Relaxed crystal structures

PdIn2I8 (C2/m), relaxed in rev-vdW-DF2:
{"group": "C2/m", "cell": {"a": 14.206, "b": 8.252, "c": 7.802, "beta": 94.17}, "sites": [["Pd", "2a", 0, 0, 0], ["In", "4i", 0.2154, 0, 0.3422], ["I", "4i", 0.1639, 0, 0.6712], ["I", "4i", 0.4031, 0, 0.3163], ["I", "8j", 0.1137, 0.231, 0.132]]}
